Relaxed surfaces of TaC (Fm-3m)

Miller indices refer to the conventional cell with roughly a = 4.5 Å. A slab's termination, or an adsorbate's site, needn't be the most stable one. Unless it was free, the lattice is the bulk crystal's, which may come from another functional.

A (100) slab (7 C and 7 Ta atoms), relaxed in r2SCAN:
14
Lattice="3.1552 0 0 0 3.1552 0 0 0 28.2864" pbc="T T F"
C 1.578 1.578 7.405
Ta 0 0 7.6
C 0 0 9.652
Ta 1.578 1.578 9.76
Ta 0 0 11.879
C 1.578 1.578 11.949
C 0 0 14.143
Ta 1.578 1.578 14.143
C 1.578 1.578 16.337
Ta 0 0 16.407
Ta 1.578 1.578 18.526
C 0 0 18.634
Ta 0 0 20.686
C 1.578 1.578 20.882
